Relaxed point defects in TiGeO4 (Cmmm)

Each is one defect in a periodic cell, named by the atoms that it adds and removes. Nearby atoms may have rearranged, and its site needn't be the most stable one. Unless it was free, the lattice is the bulk crystal's, which may come from another functional.

Rh in place of one Ti atom (Ge13O52RhTi12, charge -1), loosely relaxed in r2SCAN:
78
Lattice="-6.3837 6.4195 2.8941 3.1919 3.2098 8.6823 3.1919 9.6293 0" pbc="T T T"
Ge 0.01 3.21 1.446
O -1.266 6.415 1.445
O 1.281 6.414 1.443
Ge -0.03 9.63 1.443
O -1.913 3.213 1.45
O 1.846 9.627 1.504
Ti 3.192 9.63 2.786
O 0.001 1.987 2.889
O 0.001 4.437 2.892
O -3.173 5.194 2.896
Rh -6.381 6.419 2.893
Ti 0.019 6.426 2.872
O -3.172 7.644 2.895
O 3.193 7.641 2.891
O -0.019 8.401 2.897
Ti -3.191 9.624 2.94
O -0.018 10.859 2.9
O -3.185 11.611 2.894
Ti 0.003 12.839 2.892
O -3.187 14.034 2.891
Ge 0.01 3.209 4.335
O 1.914 3.209 4.341
Ge -3.159 6.42 4.345
O -1.267 6.419 4.336
O 1.284 6.418 4.338
O -4.463 9.635 4.347
O -1.91 9.633 4.345
Ge 0.003 9.629 4.341
O 1.908 9.623 4.336
Ge -3.189 12.839 4.339
O -1.272 12.839 4.348
O 1.278 12.836 4.338
O -5.034 6.419 4.401
Ti 3.189 9.631 5.715
O -0.02 4.437 5.777
Ti 0.004 6.415 5.785
O -3.167 7.648 5.799
O 3.193 7.643 5.785
O 0 8.401 5.785
O 0.005 10.856 5.789
O -3.187 11.615 5.79
O 3.174 11.611 5.776
Ti 0.002 12.842 5.79
O 0.026 14.818 5.797
Ti -3.183 9.627 5.859
O -1.272 6.421 7.235
O 1.279 6.418 7.226
Ge 3.195 6.418 7.233
O -1.902 9.634 7.238
Ge 0.003 9.628 7.233
O 1.916 9.625 7.229
O 4.47 9.623 7.227
Ge -3.189 12.838 7.235
O -1.278 12.838 7.236
O 1.273 12.838 7.237
Ge 3.165 12.837 7.233
O 5.041 12.838 7.173
O -1.907 16.048 7.234
Ge -0.005 16.048 7.237
Ti 3.198 9.633 8.634
O 3.194 5.224 8.681
Ti 0.003 6.418 8.681
O 3.192 7.645 8.679
O 0.024 8.398 8.673
O 0.026 10.856 8.676
O -3.186 11.614 8.683
O 3.178 11.611 8.679
Ti -0.013 12.831 8.702
O 3.18 14.065 8.679
O 0.005 14.82 8.682
O 0.005 17.269 8.684
Ti -3.185 9.627 8.789
O -1.84 9.63 10.071
Ge 0.037 9.627 10.129
O -1.275 12.844 10.131
O 1.272 12.842 10.129
Ge -0.003 16.047 10.127
O 1.92 16.044 10.124

Rh in place of one Ti atom (Ge32O128RhTi31, charge +1, atomic moments summing to 1.9 μB), loosely relaxed in r2SCAN:
192
Lattice="0 12.839 0 0 6.4195 -11.5764 -12.7674 6.4195 0" pbc="T T T"
O -1.291 6.42 -10.11
Ge -6.384 9.629 -10.13
O -4.465 9.628 -10.131
O -1.901 9.618 -10.133
Ge 0.001 9.635 -10.11
O -11.476 12.839 -10.109
Ge -9.549 12.839 -10.135
O -7.655 12.84 -10.132
O -5.1 12.839 -10.128
Ge -3.191 12.839 -10.13
O -1.275 12.84 -10.135
O -10.865 16.039 -10.132
O -8.302 16.047 -10.13
Ge -6.384 16.049 -10.13
Ge -0.001 16.043 -10.109
O -4.466 16.051 -10.13
O -1.902 16.058 -10.132
O -11.492 19.258 -10.135
Ge -9.577 19.259 -10.129
O -7.668 19.259 -10.128
O -5.112 19.258 -10.132
Ge -3.219 19.258 -10.135
O -10.866 22.479 -10.132
O -8.302 22.47 -10.13
O -3.183 7.641 -8.687
O -6.385 8.404 -8.683
O 0.001 8.395 -8.686
Ti -9.577 9.628 -8.681
Ti -3.19 9.63 -8.682
O -6.383 10.854 -8.683
O 0 10.855 -8.677
O -9.584 11.617 -8.685
O -3.186 11.613 -8.684
Ti -6.378 12.839 -8.68
Ti 0 12.839 -8.685
O -9.584 14.061 -8.686
O -3.187 14.065 -8.684
O -6.383 14.824 -8.683
O 0.001 14.823 -8.675
Ti -9.576 16.05 -8.681
Ti -3.191 16.047 -8.682
O -6.385 17.274 -8.683
O -0.001 17.282 -8.685
O -9.58 18.032 -8.683
O -3.183 18.036 -8.686
Ti -6.389 19.259 -8.68
O -9.581 20.485 -8.684
Ti 0 6.419 -8.648
Ge -3.196 6.419 -7.236
O -1.276 6.42 -7.231
O -10.858 9.633 -7.236
O -8.3 9.631 -7.238
Ge -6.383 9.629 -7.236
O -4.467 9.627 -7.238
O -1.909 9.625 -7.237
Ge 0 9.628 -7.231
O -11.49 12.839 -7.231
Ge -9.571 12.839 -7.235
O -7.662 12.839 -7.237
O -5.103 12.839 -7.235
Ge -3.192 12.839 -7.236
O -1.277 12.839 -7.239
O -10.858 16.046 -7.236
O -8.3 16.047 -7.237
Ge -6.383 16.049 -7.235
Ge 0 16.05 -7.231
O -4.467 16.05 -7.237
O -1.909 16.052 -7.237
O -11.49 19.258 -7.239
Ge -9.575 19.259 -7.236
O -7.665 19.259 -7.235
O -5.105 19.258 -7.237
O 0 4.435 -5.788
O -3.189 5.195 -5.788
Ti -6.384 6.419 -5.788
Ti 0 6.42 -5.776
O -3.19 7.644 -5.789
O -6.384 8.404 -5.788
O 0.001 8.404 -5.787
Ti -9.577 9.63 -5.788
Ti -3.19 9.629 -5.789
O -6.384 10.854 -5.789
O 0 10.855 -5.789
O -9.577 11.615 -5.788
O -3.189 11.614 -5.788
Ti -6.384 12.839 -5.788
Ti 0 12.839 -5.801
O -9.578 14.064 -5.788
O -3.19 14.064 -5.789
O -6.383 14.824 -5.788
O 0.001 14.823 -5.788
Ti -9.577 16.049 -5.788
Ti -3.19 16.048 -5.789
O -6.384 17.274 -5.788
O -9.577 18.034 -5.788
O -9.578 20.483 -5.788
Ge 0 3.209 -4.346
O -7.662 6.42 -4.339
O -5.102 6.419 -4.342
Ge -3.192 6.419 -4.341
O -1.277 6.42 -4.338
O -10.858 9.626 -4.339
O -8.3 9.628 -4.339
Ge -6.384 9.629 -4.341
O -4.467 9.631 -4.34
O -1.909 9.632 -4.34
Ge 0 9.631 -4.345
O -11.49 12.839 -4.338
Ge -9.575 12.839 -4.341
O -7.665 12.839 -4.341
O -5.105 12.839 -4.34
Ge -3.196 12.839 -4.342
O -1.277 12.839 -4.345
Ge -6.384 16.049 -4.341
O -4.467 16.047 -4.339
O -1.909 16.045 -4.34
O -10.858 16.053 -4.339
O -8.3 16.051 -4.339
O -11.491 19.258 -4.346
Ge -9.571 19.259 -4.341
O 0.001 1.976 -2.891
Ti -3.19 3.211 -2.895
O 0 4.435 -2.901
O -3.186 5.193 -2.893
Ti -6.379 6.419 -2.897
Ti 0 6.419 -2.891
O -9.585 7.642 -2.89
O -3.187 7.646 -2.893
O -6.383 8.404 -2.893
O 0 8.404 -2.9
Ti -9.576 9.631 -2.895
Ti -3.191 9.628 -2.896
O -6.384 10.854 -2.894
O -0.001 10.863 -2.891
O -9.58 11.613 -2.893
O -3.183 11.617 -2.891
Ti -6.389 12.839 -2.897
Ti 0 12.839 -2.929
O -9.581 14.066 -2.893
O -3.183 14.061 -2.891
O -6.384 14.824 -2.893
Ti -9.577 16.048 -2.895
O -6.383 17.274 -2.894
O -9.584 18.037 -2.89
Ge 0.001 3.216 -1.468
Ge 0 9.623 -1.467
O -1.291 12.84 -1.467
O -11.476 19.258 -1.467
O -4.465 3.208 -1.446
O -1.901 3.199 -1.445
Ge -9.548 6.42 -1.441
O -7.655 6.42 -1.445
O -5.1 6.419 -1.448
Ge -3.19 6.42 -1.447
O -1.275 6.42 -1.441
O -10.865 9.62 -1.444
O -8.302 9.628 -1.446
Ge -6.383 9.629 -1.447
O -4.465 9.631 -1.447
O -1.902 9.639 -1.445
O -11.492 12.838 -1.441
Ge -9.576 12.839 -1.447
O -7.668 12.839 -1.448
O -5.112 12.838 -1.445
Ge -3.219 12.839 -1.442
Ge -6.384 16.049 -1.447
O -10.866 16.06 -1.444
O -8.302 16.05 -1.446
Rh 0.001 0 0
Ti -3.191 3.213 0
O -6.381 4.435 0
O 0 4.404 0
O -9.578 5.196 0
O -3.186 5.193 0
Ti -6.371 6.419 0
Ti 0 6.419 0
O -9.579 7.644 0
O -3.188 7.645 -0.001
O -12.766 8.369 -0.001
O -6.381 8.404 0
O 0.001 8.435 0
Ti -9.575 9.631 0
Ti -3.192 9.627 0
O -6.386 10.854 0
O -0.001 10.889 0
O -9.58 11.613 0
O -3.188 11.615 0
Ti -6.396 12.839 0
O -9.581 14.065 0
O -3.189 14.063 0
O -6.386 14.824 0
Ti -9.576 16.046 0

Rh in place of one Ti atom (Ge32O128RhTi31, atomic moments summing to 0.9 μB), loosely relaxed in r2SCAN:
192
Lattice="0 12.839 0 0 6.4195 -11.5764 -12.7674 6.4195 0" pbc="T T T"
O -1.32 6.42 -10.082
Ge -6.383 9.629 -10.129
O -4.469 9.631 -10.13
O -1.908 9.62 -10.131
Ge 0 9.629 -10.114
O -11.446 12.839 -10.082
Ge -9.556 12.839 -10.132
O -7.654 12.84 -10.131
O -5.101 12.839 -10.128
Ge -3.189 12.839 -10.13
O -1.276 12.84 -10.134
O -10.858 16.04 -10.131
O -8.298 16.05 -10.13
Ge -6.384 16.049 -10.129
O -4.47 16.047 -10.13
Ge 0 16.048 -10.114
O -1.909 16.057 -10.13
O -11.491 19.258 -10.134
Ge -9.578 19.259 -10.13
O -7.665 19.259 -10.128
O -5.112 19.258 -10.131
Ge -3.211 19.258 -10.133
O -10.858 22.478 -10.13
O -8.297 22.467 -10.13
Ti 0.001 6.419 -8.714
O -3.202 7.644 -8.679
O -6.382 8.404 -8.682
Ti -9.573 9.633 -8.681
Ti -3.193 9.626 -8.681
O -6.384 10.854 -8.682
O 0 10.855 -8.679
O -9.565 11.614 -8.677
O -3.188 11.612 -8.684
Ti -6.381 12.839 -8.678
Ti 0 12.839 -8.673
O -9.565 14.064 -8.678
O -3.189 14.066 -8.684
O -12.766 14.826 -8.679
O -6.384 14.823 -8.682
O 0.001 14.823 -8.678
Ti -9.575 16.046 -8.681
Ti -3.193 16.052 -8.681
O -6.383 17.274 -8.682
O 0 17.271 -8.678
O -9.578 18.032 -8.684
O -3.201 18.033 -8.678
Ti -6.385 19.258 -8.678
O -9.578 20.485 -8.684
Ge -3.187 6.419 -7.232
O -1.277 6.42 -7.226
O -10.853 9.632 -7.235
O -8.296 9.628 -7.235
Ge -6.383 9.629 -7.235
O -4.47 9.631 -7.235
O -1.913 9.626 -7.236
Ge 0.001 9.63 -7.231
O -11.489 12.839 -7.226
Ge -9.58 12.839 -7.232
O -7.66 12.839 -7.233
O -5.103 12.839 -7.235
Ge -3.188 12.839 -7.237
O -1.279 12.839 -7.239
O -10.853 16.047 -7.235
Ge -6.383 16.049 -7.235
O -4.471 16.047 -7.235
Ge 0.001 16.048 -7.231
O -8.296 16.051 -7.235
O -1.914 16.05 -7.236
O -11.487 19.258 -7.239
Ge -9.579 19.259 -7.237
O -7.664 19.259 -7.235
O -5.106 19.258 -7.234
O 0 4.434 -5.789
O -3.191 5.193 -5.786
Ti -6.383 6.419 -5.788
Ti 0.001 6.419 -5.8
O -3.192 7.645 -5.786
O -6.383 8.404 -5.788
O 0.001 8.406 -5.788
Ti -9.574 9.63 -5.788
Ti -3.192 9.629 -5.788
O -6.383 10.855 -5.788
O 0 10.853 -5.787
O -9.574 11.613 -5.785
O -3.191 11.613 -5.79
Ti -6.383 12.839 -5.788
Ti 0 12.839 -5.776
O -9.575 14.065 -5.786
O -3.192 14.065 -5.791
O -6.383 14.823 -5.788
O 0.001 14.825 -5.787
Ti -9.574 16.049 -5.788
Ti -3.193 16.048 -5.788
O -6.383 17.274 -5.788
O -9.574 18.033 -5.79
O -9.575 20.485 -5.79
O -1.278 12.839 -4.35
O -11.489 19.258 -4.35
Ge 0 3.211 -4.345
O -7.661 6.42 -4.343
O -5.102 6.419 -4.341
Ge -3.188 6.419 -4.339
O -1.279 6.42 -4.337
O -10.853 9.628 -4.34
O -8.296 9.631 -4.341
Ge -6.383 9.629 -4.342
O -4.47 9.627 -4.341
O -1.914 9.631 -4.341
Ge 0 9.629 -4.345
O -11.487 12.839 -4.337
Ge -9.579 12.839 -4.339
O -7.664 12.839 -4.341
O -5.106 12.839 -4.343
Ge -3.187 12.839 -4.344
O -8.296 16.047 -4.341
Ge -6.384 16.049 -4.341
O -1.914 16.046 -4.341
O -10.853 16.052 -4.34
O -4.471 16.051 -4.341
Ge -9.58 19.259 -4.343
O 0 4.436 -2.898
O -3.188 5.193 -2.892
Ti -6.381 6.419 -2.899
Ti 0.001 6.419 -2.903
O -9.565 7.646 -2.898
O -3.189 7.646 -2.892
O -12.766 8.407 -2.898
O -6.384 8.404 -2.894
O 0.001 8.403 -2.897
Ti -9.573 9.627 -2.895
Ti -3.193 9.632 -2.895
O -6.382 10.854 -2.894
O 0 10.852 -2.897
O -9.577 11.613 -2.892
O -3.201 11.614 -2.898
Ti -6.385 12.839 -2.898
Ti 0.001 12.84 -2.862
O -9.578 14.066 -2.892
O -3.202 14.064 -2.899
O -6.382 14.824 -2.894
Ti -3.193 16.045 -2.895
Ti -9.574 16.052 -2.895
O -6.384 17.274 -2.894
O -9.564 18.034 -2.897
Ge 0.001 3.209 -1.461
Ge 0 9.629 -1.461
O -1.32 12.839 -1.495
O -11.446 19.258 -1.493
O -4.469 3.211 -1.446
O -1.908 3.201 -1.446
Ge -9.555 6.42 -1.444
O -7.654 6.42 -1.445
O -5.101 6.419 -1.449
Ge -3.188 6.42 -1.446
O -1.275 6.42 -1.442
O -10.858 9.621 -1.446
O -8.297 9.631 -1.447
Ge -6.383 9.629 -1.447
O -4.469 9.628 -1.446
O -1.908 9.638 -1.446
O -11.491 12.838 -1.442
Ge -9.578 12.839 -1.446
O -7.665 12.839 -1.448
O -5.112 12.839 -1.446
Ge -3.211 12.839 -1.443
O -8.297 16.047 -1.446
Ge -6.383 16.049 -1.447
O -10.858 16.058 -1.445
Rh -0.001 0 0
Ti -3.192 3.208 0
O -6.383 4.435 0
O 0 4.409 0
O -9.568 5.193 0
O -3.189 5.193 0.001
Ti -6.373 6.419 0
Ti 0 6.419 0
O -9.568 7.646 0.001
O -3.19 7.646 0
O -12.765 8.379 0.001
O -6.383 8.404 0
Ti -9.574 9.627 -0.001
Ti -3.193 9.631 0
O -6.383 10.854 0
O 0 10.88 0.001
O -9.577 11.613 0.001
O -3.198 11.611 0
Ti -6.393 12.839 0
O -9.578 14.066 0
O -3.199 14.066 0
O -12.766 14.849 0.001
O -6.383 14.824 0
Ti -9.574 16.05 0
